Relaxed point defects in Al2O3 (Pbcn)

Each is one defect in a periodic cell, named by the atoms that it adds and removes. Nearby atoms may have rearranged, and its site needn't be the most stable one. Unless it was free, the lattice is the bulk crystal's, which may come from another functional.

Hg in place of one Al atom (Al31HgO48, charge +2, atomic moments summing to 0.9 μB), loosely relaxed in r2SCAN:
80
Lattice="0 9.5964 0 -7.0183 4.7982 -4.9391 -7.0183 4.7982 4.9391" pbc="T T T"
O -7.015 9.365 -3.699
O -7.149 14.076 -3.611
O -4.621 4.316 -3.015
O -4.575 9.093 -2.976
O -5.927 11.49 -2.971
O -5.931 6.717 -2.775
Al -9.752 8.402 -2.619
Al -7.77 10.797 -2.632
Al -9.771 13.184 -2.627
Al -7.86 6.004 -2.503
Al -4.207 5.997 -2.285
Al -6.241 8.497 -2.279
Al -4.274 10.817 -2.328
Al -6.201 13.186 -2.254
O -9.402 10.126 -2.003
O -8.099 12.524 -1.975
O -8.101 7.735 -1.93
O -9.463 14.897 -1.942
O -3.514 2.65 -1.253
O -7.019 5.033 -1.202
O -10.514 7.423 -1.247
O -3.486 7.438 -1.241
O -7.006 9.859 -1.227
O -10.524 12.233 -1.238
O -11.412 9.991 -0.658
O -4.579 5.314 -0.515
O -5.92 7.713 -0.489
O -4.584 10.108 -0.518
O -5.925 12.513 -0.491
O -12.926 12.702 -0.511
O -11.595 14.93 -0.498
O -12.955 17.333 -0.491
Al -0.807 3.689 -0.165
Al -2.737 6.01 -0.15
Al -0.816 8.334 -0.176
Al -9.713 10.8 -0.174
Al -2.797 10.782 -0.183
Al -7.788 8.417 -0.15
Al -7.775 13.214 -0.133
Al -9.751 15.613 -0.145
Al -4.257 3.598 0.142
Al -11.252 8.341 0.15
Al -4.26 8.387 0.148
Al -6.226 5.982 0.169
Hg -13.187 10.78 0.234
Al -6.231 10.789 0.156
Al -11.215 13.229 0.156
Al -13.25 15.594 0.157
O -2.437 4.294 0.498
O -8.087 6.689 0.511
O -1.082 6.665 0.504
O -9.415 9.076 0.521
O -2.431 9.08 0.489
O -8.09 11.494 0.506
O -9.433 13.885 0.517
O -1.216 1.96 0.605
O -3.504 6.968 1.215
O -7.006 9.363 1.228
O -10.562 11.733 1.209
O -3.494 11.75 1.227
O -10.513 16.558 1.237
O -7 14.157 1.255
O -4.566 4.274 1.929
O -5.926 6.676 2.006
O -4.577 9.086 1.958
O -5.91 11.471 1.96
Al -7.802 6.015 2.272
Al -9.734 8.383 2.309
Al -7.784 10.786 2.297
Al -9.759 13.193 2.318
Al -4.221 6.003 2.572
Al -6.234 8.426 2.584
Al -4.263 10.798 2.63
Al -6.195 13.169 2.594
O -8.077 7.71 3.005
O -9.436 10.103 2.97
O -8.095 12.507 2.966
O -9.431 14.917 2.972
O -7.081 4.968 3.657
O -7.014 9.862 3.703

As in place of one O atom (Al32AsO47, charge -1), loosely relaxed in r2SCAN:
80
Lattice="0 9.5964 0 -7.0183 4.7982 -4.9391 -7.0183 4.7982 4.9391" pbc="T T T"
O -7.016 9.437 -3.713
O -7.091 14.048 -3.736
O -4.517 4.197 -2.97
As -5.831 6.751 -2.994
O -4.479 9.22 -2.968
O -5.929 11.505 -2.968
Al -7.922 5.997 -2.631
Al -9.811 8.393 -2.59
Al -7.824 10.835 -2.643
Al -9.804 13.173 -2.582
Al -4.233 10.886 -2.32
Al -6.245 13.248 -2.335
Al -4.005 5.901 -2.249
Al -6.139 8.746 -2.248
O -9.463 10.138 -1.97
O -8.152 12.498 -1.95
O -9.504 14.892 -1.957
O -8.269 7.746 -1.898
O -3.482 2.637 -1.23
O -7.075 4.982 -1.217
O -10.606 7.401 -1.23
O -3.41 7.431 -1.174
O -7.05 9.906 -1.232
O -10.572 12.23 -1.185
O -13.038 12.52 -0.672
O -11.608 10.072 -0.563
O -4.532 5.287 -0.456
O -4.612 10.112 -0.529
O -5.904 12.51 -0.518
O -11.629 14.87 -0.481
O -12.971 17.293 -0.513
O -5.936 7.786 -0.391
Al -0.755 3.604 -0.156
Al -7.805 8.385 -0.179
Al -0.815 8.377 -0.175
Al -9.725 10.819 -0.171
Al -2.762 10.796 -0.168
Al -7.79 13.205 -0.155
Al -9.787 15.562 -0.154
Al -2.731 6 -0.066
Al -13.325 10.737 -0.021
Al -6.235 5.991 0.091
Al -13.269 15.591 0.143
Al -4.264 3.569 0.164
Al -11.303 8.383 0.154
Al -4.262 8.386 0.167
Al -6.256 10.814 0.162
Al -11.42 13.1 0.222
O -1.164 1.871 0.407
O -2.414 4.273 0.54
O -8.099 6.662 0.48
O -1.109 6.689 0.507
O -9.446 9.087 0.486
O -2.471 9.09 0.522
O -8.036 11.486 0.483
O -9.41 13.887 0.51
O -7.048 9.375 1.22
O -3.535 11.734 1.235
O -6.991 14.133 1.215
O -10.49 16.543 1.219
O -3.513 6.963 1.281
O -10.301 11.742 1.284
O -5.937 6.65 1.939
O -4.587 4.264 1.968
O -4.615 9.078 1.962
O -5.935 11.475 1.96
Al -7.778 5.971 2.252
Al -9.721 8.338 2.283
Al -7.773 10.784 2.304
Al -9.73 13.206 2.309
Al -4.295 5.996 2.632
Al -6.284 8.399 2.566
Al -4.307 10.79 2.635
Al -6.253 13.187 2.61
O -8.101 7.7 2.899
O -9.379 10.04 3.013
O -8.08 12.492 2.958
O -9.409 14.917 2.99
O -7.038 4.988 3.638
O -7.024 9.858 3.696

As in place of one O atom (Al32AsO47, charge +1), loosely relaxed in r2SCAN:
80
Lattice="0 9.5964 0 -7.0183 4.7982 -4.9391 -7.0183 4.7982 4.9391" pbc="T T T"
O -7.084 14.07 -3.784
O -7.028 9.42 -3.684
O -4.505 4.191 -2.963
O -4.558 9.125 -2.976
O -5.94 11.499 -2.965
Al -8.112 6.025 -2.779
As -5.817 6.612 -2.829
Al -9.805 8.421 -2.593
Al -7.814 10.861 -2.618
Al -9.808 13.182 -2.595
Al -6.231 13.248 -2.369
Al -4.265 10.839 -2.33
Al -3.927 5.856 -2.212
Al -6.25 8.695 -2.211
O -8.209 7.748 -1.955
O -9.461 10.153 -1.965
O -8.097 12.604 -1.914
O -9.491 14.88 -1.92
O -6.82 5.385 -1.549
O -3.504 2.626 -1.225
O -10.566 7.419 -1.231
O -3.392 7.418 -1.163
O -7.076 9.917 -1.203
O -10.541 12.233 -1.206
O -11.618 10.073 -0.538
O -4.621 10.116 -0.529
O -12.972 12.483 -0.481
O -5.97 12.566 -0.531
O -11.61 14.903 -0.488
O -12.968 17.282 -0.527
O -4.512 5.295 -0.444
O -5.939 7.802 -0.389
Al -0.818 8.361 -0.206
Al -9.782 10.782 -0.158
Al -2.792 10.798 -0.195
Al -9.77 15.594 -0.154
Al -0.753 3.61 -0.132
Al -7.814 8.4 -0.135
Al -7.842 13.096 -0.095
Al -2.72 5.999 -0.024
Al -13.337 10.673 0.003
Al -6.204 6.036 0.129
Al -4.268 3.575 0.166
Al -11.302 8.365 0.155
Al -4.265 8.393 0.175
Al -6.253 10.802 0.169
Al -11.293 13.197 0.151
Al -13.264 15.586 0.164
O -1.157 1.859 0.407
O -2.413 4.266 0.546
O -8.096 6.664 0.471
O -1.099 6.693 0.529
O -9.454 9.067 0.499
O -2.465 9.108 0.531
O -8.111 11.441 0.521
O -9.439 13.871 0.51
O -7 14.166 1.111
O -7.037 9.363 1.25
O -10.497 16.52 1.23
O -3.515 6.975 1.287
O -3.512 11.724 1.25
O -10.471 11.751 1.256
O -5.942 11.483 1.937
O -4.597 4.271 1.966
O -5.936 6.663 1.974
O -4.608 9.088 1.986
Al -7.795 5.976 2.253
Al -9.713 8.304 2.297
Al -7.747 10.756 2.326
Al -9.765 13.185 2.332
Al -4.295 6.002 2.638
Al -6.262 8.393 2.615
Al -4.319 10.809 2.646
Al -6.253 13.196 2.584
O -8.077 7.681 2.947
O -8.084 12.49 2.93
O -9.335 10.021 3.011
O -9.444 14.898 2.974
O -7.044 4.981 3.601
O -6.985 9.824 3.721

As in place of one O atom (Al32AsO47, charge +3), loosely relaxed in r2SCAN:
80
Lattice="0 9.5964 0 -7.0183 4.7982 -4.9391 -7.0183 4.7982 4.9391" pbc="T T T"
O -7.037 14.151 -3.71
O -4.593 4.155 -3.008
O -6.013 11.345 -3.039
O -5.806 6.52 -2.92
Al -9.908 8.418 -2.665
As -7.06 8.95 -2.745
Al -8.09 11.039 -2.664
Al -7.771 5.956 -2.624
Al -9.802 13.282 -2.584
Al -4.165 5.781 -2.415
Al -4.247 10.804 -2.356
Al -6.266 13.197 -2.34
O -8.222 7.756 -2.011
Al -5.215 7.972 -2.016
O -9.562 10.149 -1.991
O -8.15 12.626 -1.966
O -9.447 14.976 -1.985
O -3.497 2.613 -1.259
O -10.563 7.464 -1.267
O -3.611 7.512 -1.302
O -10.561 12.263 -1.255
O -7.007 5.048 -1.229
O -7.286 9.953 -1.208
O -4.693 10.036 -0.604
O -5.95 12.497 -0.562
O -4.558 5.299 -0.544
O -11.614 10.131 -0.496
O -11.625 14.94 -0.55
O -12.96 17.381 -0.529
O -5.923 7.706 -0.381
O -12.996 12.566 -0.415
Al -0.887 3.542 -0.323
Al -2.779 5.99 -0.172
Al -0.797 8.459 -0.177
Al -9.768 10.815 -0.159
Al -2.725 10.818 -0.178
Al -7.772 13.235 -0.161
Al -9.749 15.616 -0.185
Al -7.792 8.407 -0.086
Al -13.225 15.729 0.048
Al -4.31 3.565 0.101
Al -11.287 8.401 0.118
Al -11.265 13.22 0.102
Al -6.239 5.96 0.171
Al -13.246 10.781 0.156
Al -6.269 10.818 0.161
Al -4.241 8.431 0.278
O -9.406 13.889 0.427
O -1.062 1.909 0.526
O -2.4 4.28 0.491
O -8.097 6.695 0.482
O -1.106 6.692 0.48
O -9.455 9.084 0.5
O -2.461 9.116 0.502
O -8.098 11.511 0.505
O -3.498 6.978 1.218
O -10.492 11.745 1.241
O -3.564 11.752 1.176
O -7.019 14.162 1.237
O -10.53 16.529 1.194
O -7.015 9.388 1.252
O -11.413 13.923 1.831
O -4.621 4.306 1.916
O -5.936 6.701 2.001
O -4.592 9.119 1.978
O -5.962 11.494 1.984
Al -9.636 13.217 2.217
Al -7.767 5.985 2.303
Al -9.747 8.312 2.255
Al -7.787 10.799 2.315
Al -4.31 6.035 2.623
Al -6.231 8.425 2.632
Al -4.291 10.853 2.609
Al -6.255 13.232 2.618
O -8.098 7.709 2.918
O -9.445 10.079 2.963
O -8.114 12.508 2.991
O -9.413 14.917 2.97
O -7.026 5.063 3.708
O -7.059 9.83 3.8

As in place of one O atom (Al32AsO47, atomic moments summing to 0.7 μB), loosely relaxed in r2SCAN:
80
Lattice="0 9.5964 0 -7.0183 4.7982 -4.9391 -7.0183 4.7982 4.9391" pbc="T T T"
O -7.023 9.433 -3.695
O -7.087 14.076 -3.742
O -4.523 4.194 -2.967
O -4.502 9.191 -3
O -5.931 11.494 -2.969
As -5.808 6.732 -2.947
Al -7.997 5.964 -2.686
Al -9.802 8.39 -2.602
Al -7.834 10.835 -2.637
Al -9.807 13.166 -2.607
Al -4.237 10.873 -2.333
Al -6.245 13.232 -2.343
Al -3.999 5.856 -2.213
Al -6.151 8.769 -2.225
O -9.47 10.128 -1.975
O -8.137 12.519 -1.959
O -9.517 14.879 -1.959
O -8.235 7.708 -1.928
O -7.041 5.046 -1.275
O -3.49 2.629 -1.233
O -10.588 7.414 -1.239
O -3.416 7.42 -1.181
O -7.08 9.906 -1.215
O -10.554 12.225 -1.215
O -11.62 10.077 -0.55
O -12.993 12.513 -0.582
O -4.533 5.279 -0.452
O -4.63 10.097 -0.549
O -5.931 12.516 -0.52
O -11.625 14.899 -0.502
O -12.975 17.294 -0.514
O -5.948 7.774 -0.397
Al -7.807 8.384 -0.169
Al -0.814 8.372 -0.185
Al -9.749 10.806 -0.171
Al -2.773 10.793 -0.182
Al -7.794 13.203 -0.171
Al -9.774 15.592 -0.168
Al -0.75 3.603 -0.138
Al -2.724 5.995 -0.058
Al -13.336 10.711 -0.014
Al -6.237 5.99 0.115
Al -11.304 8.379 0.149
Al -11.311 13.186 0.147
Al -13.272 15.592 0.148
Al -4.272 3.561 0.164
Al -4.274 8.377 0.165
Al -6.27 10.811 0.165
O -1.157 1.858 0.424
O -2.412 4.265 0.536
O -8.104 6.666 0.488
O -1.105 6.689 0.511
O -9.452 9.08 0.486
O -2.47 9.089 0.515
O -8.086 11.49 0.496
O -9.436 13.884 0.485
O -7.052 9.37 1.233
O -3.537 11.723 1.228
O -7.007 14.14 1.195
O -10.494 16.54 1.215
O -3.518 6.958 1.272
O -10.426 11.753 1.255
O -4.596 4.261 1.964
O -5.942 6.651 1.96
O -4.62 9.075 1.959
O -5.945 11.472 1.953
Al -7.788 5.97 2.258
Al -9.712 8.324 2.284
Al -7.765 10.775 2.312
Al -9.747 13.193 2.313
Al -4.299 5.99 2.628
Al -6.277 8.395 2.592
Al -4.314 10.793 2.629
Al -6.26 13.186 2.598
O -8.088 7.689 2.932
O -9.37 10.036 3.002
O -8.093 12.489 2.951
O -9.428 14.908 2.977
O -7.051 4.982 3.631
O -7.016 9.841 3.708

As in place of one O atom (Al32AsO47, charge +2, atomic moments summing to 0.7 μB), loosely relaxed in r2SCAN:
80
Lattice="0 9.5964 0 -7.0183 4.7982 -4.9391 -7.0183 4.7982 4.9391" pbc="T T T"
O -7.031 14.141 -3.708
O -4.579 4.185 -3
As -7.102 8.865 -3.022
O -5.978 11.406 -3.019
O -5.816 6.514 -2.923
Al -9.905 8.424 -2.662
Al -7.776 5.958 -2.639
Al -9.773 13.246 -2.599
Al -7.946 10.958 -2.544
Al -4.173 5.829 -2.391
Al -4.257 10.819 -2.364
Al -6.252 13.206 -2.331
O -8.232 7.759 -2.059
Al -5.295 8.042 -2.037
O -9.556 10.145 -1.989
O -9.447 14.959 -1.992
O -8.129 12.603 -1.949
O -3.507 2.614 -1.265
O -10.556 7.46 -1.265
O -3.657 7.528 -1.331
O -10.537 12.259 -1.26
O -7.011 5.052 -1.231
O -7.289 9.999 -1.077
O -4.671 10.042 -0.596
O -4.569 5.31 -0.539
O -11.609 10.12 -0.501
O -12.955 12.514 -0.495
O -5.947 12.512 -0.535
O -11.632 14.939 -0.549
O -12.957 17.375 -0.523
O -5.936 7.725 -0.392
Al -0.883 3.518 -0.301
Al -0.795 8.443 -0.163
Al -9.746 10.818 -0.16
Al -2.752 10.793 -0.185
Al -7.774 13.237 -0.156
Al -9.74 15.628 -0.189
Al -2.758 5.979 -0.137
Al -7.769 8.463 -0.124
Al -4.303 3.572 0.105
Al -11.279 8.402 0.124
Al -13.242 10.77 0.144
Al -11.261 13.215 0.09
Al -13.246 15.728 0.068
Al -6.248 5.978 0.166
Al -6.277 10.823 0.184
Al -4.25 8.418 0.266
O -9.407 13.905 0.425
O -1.088 1.841 0.477
O -2.456 4.258 0.471
O -8.092 6.718 0.459
O -1.09 6.683 0.519
O -9.455 9.095 0.508
O -2.462 9.088 0.497
O -8.119 11.558 0.576
O -3.515 6.975 1.206
O -3.572 11.74 1.178
O -10.506 11.752 1.224
O -7.031 14.17 1.24
O -10.521 16.54 1.192
O -7.019 9.388 1.294
O -11.417 13.945 1.816
O -4.626 4.302 1.928
O -5.939 6.691 1.982
O -4.587 9.11 1.974
O -5.96 11.496 2.001
Al -9.653 13.212 2.215
Al -7.773 5.99 2.302
Al -9.748 8.33 2.257
Al -7.787 10.801 2.335
Al -4.299 6.033 2.625
Al -6.228 8.413 2.635
Al -4.287 10.839 2.614
Al -6.257 13.235 2.623
O -8.108 7.708 2.927
O -9.449 10.097 2.98
O -8.129 12.509 3.021
O -9.416 14.914 2.961
O -7.019 5.049 3.698
O -7.06 9.823 3.802

Mn in place of one Al atom (Al31MnO48, charge +4, atomic moments summing to 3.8 μB), loosely relaxed in r2SCAN:
80
Lattice="0 9.5964 0 -7.0183 4.7982 -4.9391 -7.0183 4.7982 4.9391" pbc="T T T"
O -6.999 9.341 -3.745
O -7.031 14.146 -3.684
O -4.569 4.283 -2.99
O -5.933 6.673 -2.97
O -4.596 9.09 -2.975
O -5.954 11.514 -2.966
Al -9.792 13.228 -2.662
Al -7.801 5.984 -2.575
Al -9.764 8.374 -2.621
Al -7.828 10.772 -2.632
Al -4.252 5.988 -2.333
Al -6.261 8.429 -2.344
Al -4.283 10.803 -2.308
Al -6.154 13.233 -2.282
O -8.088 7.713 -1.969
O -9.46 14.922 -1.962
O -9.474 10.097 -1.944
O -8.233 12.483 -1.929
O -7.024 9.82 -1.264
O -3.491 2.653 -1.241
O -7.014 5.012 -1.224
O -10.531 7.441 -1.232
O -3.515 7.466 -1.241
O -10.517 12.248 -1.219
O -5.816 7.677 -0.56
O -4.564 5.301 -0.518
O -11.633 10.11 -0.516
O -4.595 10.12 -0.516
O -12.844 12.456 -0.538
O -5.949 12.508 -0.51
O -11.651 14.9 -0.506
O -12.984 17.312 -0.516
Al -0.832 3.652 -0.181
Al -7.859 8.43 -0.186
Al -2.734 10.804 -0.185
Al -9.725 15.616 -0.18
Al -2.758 5.982 -0.128
Al -0.78 8.377 -0.139
Al -9.748 10.793 -0.127
Al -7.787 13.2 -0.136
Al -6.257 10.777 0.13
Al -4.295 3.564 0.15
Al -6.211 5.961 0.161
Al -11.323 8.356 0.162
Al -4.249 8.435 0.18
Mn -13.288 10.789 0.168
Al -11.249 13.221 0.208
Al -13.293 15.591 0.156
O -1.036 1.901 0.502
O -2.414 4.281 0.528
O -8.08 6.711 0.481
O -1.09 6.662 0.511
O -9.465 9.08 0.524
O -2.419 9.096 0.501
O -8.096 11.464 0.514
O -9.448 13.897 0.499
O -3.51 6.97 1.232
O -6.991 9.318 1.168
O -3.493 11.745 1.215
O -10.517 11.758 1.241
O -10.556 16.514 1.208
O -7.043 14.134 1.28
O -4.588 4.268 1.946
O -5.932 6.66 1.944
O -4.587 9.085 1.973
O -5.943 11.476 1.965
Al -7.789 6.003 2.291
Al -9.753 8.393 2.317
Al -7.785 10.784 2.301
Al -9.752 13.224 2.29
Al -4.273 5.98 2.579
Al -6.246 8.391 2.568
Al -4.276 10.813 2.613
Al -6.201 13.188 2.623
O -8.079 7.713 2.979
O -9.423 10.109 2.995
O -8.168 12.497 3.003
O -9.436 14.922 2.968
O -7.03 5.04 3.723
O -6.993 9.802 3.672

Mn in place of one Al atom (Al31MnO48, charge +2, atomic moments summing to 2 μB), loosely relaxed in r2SCAN:
80
Lattice="0 9.5964 0 -7.0183 4.7982 -4.9391 -7.0183 4.7982 4.9391" pbc="T T T"
O -6.993 9.335 -3.741
O -7.038 14.144 -3.704
O -4.594 4.286 -2.986
O -4.578 9.084 -2.966
O -5.94 11.489 -2.981
O -5.936 6.672 -2.946
Al -9.787 13.202 -2.656
Al -7.813 5.993 -2.578
Al -9.776 8.384 -2.616
Al -7.806 10.782 -2.641
Al -4.247 6.001 -2.311
Al -6.245 8.424 -2.32
Al -4.28 10.804 -2.312
Al -6.215 13.205 -2.291
O -8.109 7.718 -1.973
O -9.466 10.115 -1.952
O -8.144 12.502 -1.973
O -9.454 14.902 -1.964
O -7.023 9.837 -1.266
O -3.504 2.637 -1.242
O -7.024 5.021 -1.236
O -10.536 7.428 -1.235
O -3.497 7.432 -1.234
O -10.534 12.235 -1.227
O -4.588 5.307 -0.51
O -5.941 7.706 -0.519
O -11.636 10.109 -0.509
O -4.594 10.106 -0.517
O -12.88 12.474 -0.475
O -5.94 12.51 -0.511
O -11.605 14.897 -0.504
O -12.959 17.313 -0.506
Al -0.822 3.649 -0.183
Al -2.754 6.007 -0.155
Al -7.801 8.404 -0.174
Al -0.787 8.364 -0.163
Al -2.763 10.788 -0.173
Al -9.768 15.602 -0.161
Al -9.733 10.801 -0.139
Al -7.779 13.211 -0.136
Al -4.272 3.582 0.147
Al -6.242 5.984 0.142
Al -4.285 8.38 0.136
Al -6.255 10.785 0.139
Al -13.258 15.571 0.141
Al -11.293 8.367 0.157
Mn -13.289 10.788 0.177
Al -11.234 13.214 0.199
O -1.056 1.895 0.505
O -2.432 4.286 0.511
O -8.108 6.682 0.499
O -1.083 6.657 0.498
O -9.463 9.077 0.499
O -2.421 9.082 0.495
O -8.096 11.485 0.497
O -9.438 13.88 0.511
O -3.512 6.962 1.23
O -7.033 9.364 1.203
O -10.519 11.753 1.235
O -3.484 11.751 1.227
O -7.012 14.168 1.248
O -10.53 16.544 1.241
O -4.599 9.083 1.95
O -4.587 4.274 1.963
O -5.936 6.694 1.977
O -5.931 11.469 1.954
Al -7.794 6.004 2.287
Al -9.758 8.386 2.312
Al -7.779 10.787 2.308
Al -9.743 13.184 2.334
Al -4.271 6.001 2.59
Al -6.268 8.429 2.555
Al -4.274 10.803 2.615
Al -6.229 13.179 2.606
O -8.088 7.714 2.974
O -9.432 10.104 2.975
O -8.08 12.517 2.977
O -9.422 14.909 2.978
O -7.018 5.045 3.717
O -6.996 9.806 3.687

Mn in place of one Al atom (Al31MnO48, atomic moments summing to 3.8 μB), loosely relaxed in r2SCAN:
80
Lattice="0 9.5964 0 -7.0183 4.7982 -4.9391 -7.0183 4.7982 4.9391" pbc="T T T"
O -7.018 9.355 -3.704
O -7.075 14.132 -3.676
O -4.609 4.298 -3.007
O -4.586 9.084 -2.978
O -5.937 11.481 -2.975
O -5.942 6.692 -2.917
Al -7.822 5.996 -2.615
Al -9.756 8.385 -2.64
Al -7.776 10.785 -2.629
Al -9.761 13.179 -2.63
Al -4.258 6.003 -2.313
Al -6.251 8.429 -2.303
Al -4.275 10.809 -2.322
Al -6.251 13.199 -2.301
O -8.097 7.716 -1.952
O -9.409 10.109 -2.004
O -8.098 12.506 -1.967
O -9.457 14.902 -1.968
O -3.521 2.645 -1.252
O -10.517 7.424 -1.25
O -7.029 5.038 -1.232
O -3.506 7.435 -1.243
O -7.008 9.841 -1.233
O -10.522 12.235 -1.246
O -11.467 10.04 -0.608
O -4.595 5.31 -0.518
O -5.933 7.712 -0.497
O -4.589 10.109 -0.513
O -5.941 12.51 -0.501
O -12.948 12.552 -0.508
O -11.608 14.91 -0.508
O -12.952 17.311 -0.503
Al -2.74 6.005 -0.157
Al -7.778 8.404 -0.152
Al -0.781 8.396 -0.165
Al -9.748 10.788 -0.177
Al -7.787 13.203 -0.153
Al -9.758 15.601 -0.158
Al -0.775 3.599 -0.149
Al -2.764 10.81 -0.15
Al -4.278 3.589 0.147
Al -11.27 8.373 0.132
Al -4.274 8.384 0.149
Al -11.281 13.185 0.144
Al -13.27 15.58 0.148
Al -6.252 5.985 0.153
Mn -13.215 10.75 0.224
Al -6.249 10.784 0.156
O -1.183 1.926 0.549
O -2.438 4.287 0.489
O -8.096 6.68 0.503
O -1.081 6.682 0.497
O -9.421 9.068 0.51
O -2.438 9.077 0.496
O -8.101 11.48 0.502
O -9.447 13.878 0.502
O -3.512 6.955 1.222
O -7.013 9.356 1.232
O -10.544 11.743 1.217
O -3.553 11.757 1.226
O -7.021 14.151 1.242
O -10.525 16.552 1.228
O -4.589 4.281 1.937
O -5.937 6.68 1.971
O -4.59 9.082 1.959
O -5.948 11.475 1.97
Al -7.781 5.993 2.312
Al -9.751 8.382 2.305
Al -7.785 10.783 2.31
Al -9.763 13.186 2.309
Al -4.26 5.997 2.607
Al -6.249 8.41 2.617
Al -4.281 10.803 2.621
Al -6.235 13.196 2.615
O -8.097 7.707 2.977
O -9.45 10.108 2.964
O -8.101 12.512 2.97
O -9.439 14.909 2.973
O -7.017 5.024 3.703
O -7.025 9.837 3.703

Mn in place of one Al atom (Al31MnO48, charge -2, atomic moments summing to 3.9 μB), loosely relaxed in r2SCAN:
80
Lattice="0 9.5964 0 -7.0183 4.7982 -4.9391 -7.0183 4.7982 4.9391" pbc="T T T"
O -7.031 9.367 -3.686
O -7.152 14.058 -3.603
O -4.594 4.244 -2.965
O -4.587 9.098 -2.979
O -5.937 11.47 -2.966
O -5.955 6.738 -2.761
Al -7.725 5.993 -2.681
Al -9.738 8.378 -2.647
Al -7.77 10.784 -2.633
Al -9.736 13.189 -2.635
Al -4.329 6.002 -2.363
Al -6.254 8.432 -2.28
Al -4.265 10.81 -2.322
Al -6.268 13.198 -2.31
O -9.381 10.106 -2.04
O -9.444 14.909 -1.975
O -8.105 7.72 -1.927
O -8.112 12.468 -1.922
O -10.511 7.436 -1.25
O -10.52 12.236 -1.26
O -3.513 2.631 -1.24
O -7.043 5.023 -1.21
O -3.536 7.433 -1.249
O -7.006 9.842 -1.219
O -11.381 9.991 -0.694
O -4.605 5.31 -0.517
O -4.598 10.111 -0.511
O -5.936 12.497 -0.504
O -12.915 12.762 -0.535
O -11.585 14.954 -0.51
O -12.944 17.286 -0.495
O -5.943 7.736 -0.42
Al -2.745 6.006 -0.184
Al -9.755 10.78 -0.199
Al -7.793 13.2 -0.159
Al -9.741 15.613 -0.169
Al -0.724 3.564 -0.141
Al -7.773 8.395 -0.134
Al -0.75 8.428 -0.138
Al -2.746 10.814 -0.14
Al -4.277 3.593 0.142
Al -11.295 8.391 0.134
Mn -13.066 10.799 0.109
Al -11.288 13.203 0.128
Al -13.276 15.577 0.142
Al -6.264 5.98 0.156
Al -4.274 8.387 0.155
Al -6.247 10.786 0.166
O -2.432 4.286 0.472
O -8.094 6.674 0.525
O -1.092 6.695 0.505
O -9.406 9.068 0.521
O -2.468 9.075 0.483
O -8.106 11.469 0.494
O -9.453 13.879 0.494
O -1.203 1.936 0.566
O -3.515 6.955 1.213
O -10.547 11.748 1.199
O -3.564 11.755 1.225
O -7.017 14.137 1.214
O -10.521 16.553 1.224
O -7.017 9.365 1.251
O -4.591 4.273 1.908
O -5.937 6.672 1.992
O -4.589 9.095 1.959
O -5.948 11.476 1.964
Al -9.762 8.38 2.313
Al -7.821 10.775 2.302
Al -9.773 13.175 2.312
Al -7.751 5.974 2.375
Al -4.254 5.987 2.589
Al -6.24 8.427 2.643
Al -4.269 10.812 2.628
Al -6.265 13.187 2.609
O -8.148 12.458 2.94
O -8.098 7.717 2.977
O -9.482 10.107 2.953
O -9.462 14.91 2.968
O -7.078 4.883 3.637
O -7.066 9.893 3.701

Mn in place of one Al atom (Al31MnO48, charge -1, atomic moments summing to 4.8 μB), loosely relaxed in r2SCAN:
80
Lattice="0 9.5964 0 -7.0183 4.7982 -4.9391 -7.0183 4.7982 4.9391" pbc="T T T"
O -7.021 9.365 -3.692
O -7.136 14.076 -3.619
O -4.616 4.298 -3.016
O -4.589 9.089 -2.981
O -5.936 11.477 -2.971
O -5.94 6.712 -2.79
Al -7.758 5.988 -2.65
Al -9.74 8.378 -2.648
Al -7.772 10.782 -2.629
Al -9.744 13.184 -2.633
Al -4.291 6.012 -2.309
Al -6.251 8.424 -2.286
Al -4.272 10.809 -2.323
Al -6.27 13.197 -2.307
O -9.394 10.104 -2.023
O -9.448 14.903 -1.973
O -8.099 7.716 -1.94
O -8.112 12.475 -1.93
O -3.523 2.648 -1.254
O -10.509 7.427 -1.256
O -10.526 12.231 -1.253
O -7.039 5.024 -1.212
O -3.523 7.437 -1.243
O -7.007 9.838 -1.224
O -11.413 10.004 -0.65
O -4.598 5.307 -0.513
O -4.594 10.114 -0.514
O -5.938 12.501 -0.505
O -12.936 12.677 -0.539
O -11.599 14.939 -0.511
O -12.946 17.306 -0.5
O -5.939 7.73 -0.436
Al -2.735 6.009 -0.167
Al -9.744 10.785 -0.19
Al -7.793 13.198 -0.158
Al -9.748 15.604 -0.17
Al -0.745 3.589 -0.146
Al -7.77 8.397 -0.139
Al -0.767 8.427 -0.15
Al -2.744 10.818 -0.15
Al -4.278 3.589 0.147
Al -11.271 8.364 0.125
Al -11.293 13.203 0.127
Al -13.278 15.588 0.143
Al -6.257 5.98 0.157
Al -4.273 8.392 0.157
Mn -13.089 10.763 0.175
Al -6.247 10.786 0.162
O -1.167 1.927 0.54
O -2.431 4.288 0.479
O -8.098 6.673 0.515
O -1.085 6.694 0.504
O -9.409 9.066 0.515
O -2.462 9.081 0.485
O -8.106 11.474 0.503
O -9.456 13.875 0.498
O -3.511 6.956 1.219
O -7.016 9.365 1.247
O -10.564 11.737 1.202
O -3.548 11.756 1.222
O -7.021 14.14 1.219
O -10.525 16.555 1.223
O -4.589 4.275 1.924
O -5.937 6.669 1.991
O -4.59 9.091 1.959
O -5.946 11.481 1.965
Al -7.777 5.973 2.333
Al -9.754 8.383 2.304
Al -7.806 10.782 2.307
Al -9.775 13.179 2.308
Al -4.251 5.988 2.593
Al -6.244 8.42 2.631
Al -4.273 10.809 2.619
Al -6.262 13.198 2.612
O -8.097 7.708 2.974
O -9.473 10.106 2.958
O -8.134 12.478 2.952
O -9.465 14.912 2.964
O -7.068 4.943 3.65
O -7.054 9.877 3.703
